Relaxed structures from a DFT study of O on P's site next to a vacancy of In in InP (F-43m)

They can include metastable forms, forms that only their symmetry keeps from distorting, and reference structures, such as a clean host or a free molecule. Many lattices were held, and may come from another functional. Learned potentials proposed many of the starting structures, and made any amorphous part.

A supercell with the defect (107 In, 1 O and 107 P atoms, charge -2), relaxed in r2SCAN:
215
Lattice="0 0 17.7201 0 17.7203 0 -17.7203 0 0" pbc="T T T"
In -14.784 2.932 0.018
In -2.942 2.926 0.004
In -8.849 2.952 0.006
In -11.813 5.917 0.005
In -5.884 5.919 0.013
In 0 5.914 0.012
In -14.768 8.889 0.001
In -8.847 8.883 0.013
In -11.84 11.824 0.002
In -8.852 14.766 0.011
In -11.835 17.702 0.018
In -5.877 17.718 0.002
In -2.919 8.941 0.07
In -5.825 11.848 0.07
In -17.608 11.947 0.093
In -14.871 14.698 0.103
In -2.813 14.878 0.101
In -0.067 17.616 0.105
P -16.24 1.445 1.474
P -4.396 1.445 1.497
P -10.332 1.473 1.477
P -13.293 4.436 1.477
P -7.366 4.431 1.484
P -1.469 4.42 1.478
P -16.248 7.405 1.482
P -10.334 7.4 1.484
P -4.408 7.405 1.487
P -13.32 10.369 1.495
P -7.362 10.359 1.487
P -1.448 10.454 1.544
P -10.347 13.298 1.477
P -4.313 13.319 1.545
P -13.323 16.247 1.473
P -7.362 16.239 1.482
P -16.46 13.525 1.683
P -1.234 16.029 1.692
In -14.867 11.953 2.838
In -2.813 17.619 2.842
In -17.712 2.915 2.946
In -5.881 2.929 2.945
In -11.837 8.885 2.943
In -11.852 14.775 2.945
In -11.829 2.938 2.956
In -14.778 5.915 2.954
In -8.855 5.911 2.954
In -2.938 5.901 2.953
In -5.883 8.884 2.965
In -0.004 8.895 2.957
In -8.866 11.83 2.952
In -5.871 14.764 2.957
In -14.871 17.617 3.022
In -8.852 17.709 2.954
In -2.839 11.929 3.147
P -16.46 16.037 4.195
P -13.318 1.45 4.403
P -7.343 1.439 4.433
P -1.464 1.44 4.418
P -16.244 4.421 4.423
P -10.339 4.428 4.43
P -4.42 4.422 4.428
P -13.328 7.425 4.433
P -7.373 7.394 4.431
P -1.477 7.393 4.43
P -10.346 10.348 4.426
P -16.313 10.455 4.399
P -13.33 13.304 4.416
P -7.374 13.29 4.43
P -10.347 16.244 4.422
P -4.314 16.176 4.401
P -4.41 10.356 4.454
O -1.811 12.956 4.764
In -0.194 11.929 5.792
In -2.839 14.573 5.792
In -14.867 14.882 5.767
In -17.608 17.627 5.773
In -14.769 2.928 5.897
In -8.845 2.928 5.889
In -2.922 2.924 5.876
In -11.839 5.923 5.889
In -5.907 5.89 5.898
In 0 5.901 5.891
In -2.972 8.842 5.925
In -14.838 8.943 5.871
In -8.878 8.862 5.897
In -11.845 11.846 5.874
In -5.925 11.795 5.925
In -8.866 14.768 5.89
In -11.839 17.718 5.897
In -5.825 17.651 5.872
P -16.313 13.321 7.265
P -1.448 16.176 7.266
P -16.261 1.45 7.354
P -10.336 1.467 7.371
P -4.409 1.456 7.363
P -13.3 4.431 7.371
P -7.383 4.414 7.381
P -1.474 4.422 7.374
P -16.255 7.405 7.36
P -10.352 7.385 7.38
P -4.445 7.362 7.399
P -7.405 10.322 7.398
P -13.311 10.358 7.362
P -1.501 10.356 7.364
P -10.346 13.294 7.372
P -4.41 13.267 7.364
P -13.32 16.226 7.351
P -7.362 16.233 7.361
In -14.768 -0.001 8.831
In -17.712 2.932 8.837
In -5.889 2.928 8.843
In -11.815 2.952 8.843
In -14.781 5.921 8.837
In -8.867 5.901 8.849
In -11.84 8.878 8.842
In -0.012 8.884 8.836
In -14.838 11.849 8.777
In -11.837 14.776 8.835
In -5.883 14.756 8.836
In -0.004 14.764 8.825
In -8.846 17.707 8.837
In -2.919 17.65 8.779
In -2.946 5.89 8.86
In -5.92 8.848 8.872
In -8.878 11.824 8.858
In -2.972 11.795 8.878
P -1.479 1.438 10.296
P -13.292 1.475 10.325
P -7.375 1.464 10.329
P -16.25 4.432 10.322
P -10.34 4.426 10.334
P -4.426 4.413 10.337
P -13.302 7.392 10.328
P -7.395 7.371 10.349
P -1.478 7.393 10.327
P -10.353 10.34 10.335
P -16.255 10.36 10.315
P -13.328 13.287 10.295
P -7.373 13.289 10.326
P -1.477 13.29 10.327
P -16.248 16.239 10.315
P -10.334 16.236 10.32
P -4.408 16.233 10.315
P -4.445 10.322 10.358
In -8.853 2.946 11.806
In -2.935 2.927 11.799
In -14.772 2.953 11.804
In -11.821 5.914 11.806
In -5.896 5.9 11.82
In -0.002 5.911 11.809
In -14.781 8.883 11.799
In -8.867 8.871 11.819
In -2.946 8.86 11.83
In -11.839 11.831 11.797
In -5.907 11.822 11.83
In 0 11.829 11.819
In -14.778 14.766 11.805
In -8.855 14.766 11.808
In -2.938 14.767 11.819
In -11.813 17.715 11.803
In -5.884 17.707 11.8
In 0 17.708 11.806
P -16.243 1.473 13.285
P -10.332 1.473 13.287
P -4.416 1.465 13.291
P -13.293 4.434 13.286
P -7.38 4.426 13.294
P -1.476 4.427 13.293
P -16.25 7.399 13.288
P -10.34 7.386 13.294
P -4.426 7.383 13.307
P -13.3 10.349 13.289
P -7.383 10.34 13.306
P -1.474 10.346 13.298
P -16.244 13.297 13.299
P -10.339 13.29 13.291
P -4.42 13.292 13.298
P -13.293 16.243 13.284
P -7.366 16.236 13.289
P -1.469 16.242 13.3
In -0.001 2.937 14.783
In -11.815 2.951 14.769
In -5.889 2.951 14.769
In -14.772 5.917 14.767
In -8.853 5.913 14.774
In -2.935 5.921 14.793
In -17.712 8.883 14.788
In -11.815 8.877 14.768
In -5.889 8.877 14.792
In -14.769 11.823 14.791
In -8.845 11.831 14.792
In -2.922 11.845 14.796
In -17.712 14.774 14.806
In -11.829 14.764 14.782
In -5.881 14.776 14.791
In -14.783 17.702 14.788
In -8.849 17.714 14.768
In -2.942 17.716 14.794
P -13.289 1.477 16.243
P -7.37 1.473 16.246
P -16.243 4.435 16.247
P -10.332 4.433 16.247
P -13.292 7.395 16.245
P -10.332 16.243 16.247
P -1.449 1.448 16.272
P -4.416 4.429 16.254
P -7.375 7.391 16.256
P -1.479 7.424 16.281
P -10.336 10.349 16.253
P -16.261 10.366 16.27
P -4.409 10.357 16.264
P -13.318 13.317 16.27
P -7.343 13.287 16.281
P -1.465 13.302 16.28
P -16.24 16.247 16.275
P -4.396 16.223 16.275
